Relaxed structures: R-3m KNdTe2(10-14) on F-43m GaN(110)

1 cell of KNdTe2(10-14) on 3 of GaN(110), with [1-210] along [001]; the film is strained by −1.6% and −2.2% in the plane and +0.9% along its normal. The learned potential PET-MAD placed the film on the substrate, for up to three pairs of terminations. DFT then relaxed up to 6 Å on each side of the interface, with the rest of the substrate held and the rest of the film rigid, and the same atoms of each slab alone.

The interface (36 Ga, 7 K, 36 N, 7 Nd and 14 Te atoms), relaxed in r2SCAN+rVV10:
100
Lattice="0 4.4965 0 -9.5386 0 0 0 0 53.76" pbc="T T F"
N -9.536 3.362 6.625
N -6.356 3.362 6.625
N -3.177 3.362 6.625
Ga -7.947 2.466 6.853
Ga -4.767 2.466 6.853
Ga -1.588 2.466 6.853
Ga -9.537 0.015 8.182
Ga -6.357 0.015 8.182
Ga -3.177 0.015 8.182
N -7.947 1.116 8.222
N -4.768 1.116 8.222
N -1.588 1.116 8.222
Ga -7.948 2.258 9.834
Ga -4.768 2.258 9.834
Ga -1.589 2.258 9.834
N -6.358 3.382 9.807
N -3.179 3.382 9.807
N 0.001 3.382 9.807
Ga -6.359 0 11.4
Ga -3.179 0 11.4
Ga 0 0 11.4
N -7.949 1.124 11.4
N -4.769 1.124 11.4
N -1.59 1.124 11.4
Ga -7.949 2.248 12.99
Ga -4.769 2.248 12.99
Ga -1.59 2.248 12.99
N -6.359 3.372 12.99
N -3.179 3.372 12.99
N 0 3.372 12.99
Ga -6.359 0 14.58
Ga -3.179 0 14.58
Ga 0 0 14.58
N -7.949 1.124 14.58
N -4.769 1.124 14.58
N -1.59 1.124 14.58
Ga -7.949 2.248 16.169
Ga -4.769 2.248 16.169
Ga -1.59 2.248 16.169
N -6.359 3.372 16.169
N -3.179 3.372 16.169
N 0 3.372 16.169
Ga -6.359 0 17.759
Ga -3.179 0 17.759
Ga 0 0 17.759
N -7.949 1.124 17.759
N -4.769 1.124 17.759
N -1.59 1.124 17.759
Ga -7.928 2.251 19.338
Ga -1.613 2.25 19.339
N -0.002 3.348 19.304
Ga -4.771 2.24 19.37
N -6.351 3.382 19.365
N -3.19 3.381 19.366
Ga -0.003 0.023 20.811
N -7.938 1.117 20.913
N -1.607 1.116 20.918
Ga -6.339 0 20.974
N -4.771 1.151 20.983
Ga -3.206 4.495 20.974
N -0.007 3.307 22.353
Ga -7.918 2.261 22.506
Ga -1.626 2.257 22.512
N -6.371 3.391 22.6
N -3.175 3.387 22.608
Ga -4.779 2.25 22.659
Ga -0.002 0.137 23.612
Ga -3.142 0.143 24.146
N -8.066 1.161 24.081
N -1.486 1.15 24.1
Ga -6.419 0.115 24.175
N -4.779 1.083 24.178
Nd -9.506 1.577 26.182
Te -7.265 3.75 26.596
Te -2.251 3.756 26.671
K -4.778 1.571 26.828
Te -9.481 1.592 29.566
Nd -2.092 3.839 29.917
K -6.927 3.844 30.009
Te -4.317 1.589 30.153
Te -1.986 3.816 33.113
K -8.997 1.609 33.281
Nd -4.224 1.603 33.279
Te -6.463 3.893 33.449
Te -4.129 1.568 36.475
Nd -6.367 3.851 36.641
K -1.601 3.857 36.643
Te -8.606 1.645 36.811
Te -6.272 3.816 39.837
Nd -8.51 1.603 40.003
K -3.743 1.609 40.005
Te -1.21 3.893 40.173
Te -8.515 1.626 43.271
K -5.997 3.871 43.435
Nd -1.198 3.871 43.42
Te -3.465 1.624 43.458
Nd -3.566 1.625 46.6
Te -1.292 3.875 46.671
K -8.223 1.626 46.83
Te -5.66 3.871 47.042

The strained slab of R-3m KNdTe2(10-14) alone (7 K, 7 Nd and 14 Te atoms), relaxed in r2SCAN+rVV10:
28
Lattice="0 4.4965 0 -9.5386 0 0 0 0 34.56" pbc="T T F"
Te -7.299 3.845 6.981
K -4.685 1.596 7.078
Te -2.056 3.845 7.348
Nd -9.363 1.597 7.471
Te -9.466 1.595 10.528
K -6.887 3.844 10.519
Nd -2.174 3.842 10.541
Te -4.354 1.595 10.696
Te -2.11 3.817 13.745
K -9.121 1.609 13.913
Nd -4.349 1.604 13.911
Te -6.587 3.894 14.081
Te -4.253 1.569 17.107
Nd -6.491 3.852 17.273
K -1.725 3.858 17.275
Te -8.73 1.646 17.443
Te -6.396 3.817 20.469
Nd -8.634 1.604 20.635
K -3.868 1.609 20.637
Te -1.334 3.894 20.805
Te -8.639 1.627 23.904
Te -3.589 1.625 24.091
K -6.122 3.872 24.067
Nd -1.322 3.872 24.052
Nd -3.69 1.626 27.233
Te -1.416 3.876 27.303
K -8.348 1.627 27.462
Te -5.784 3.872 27.674
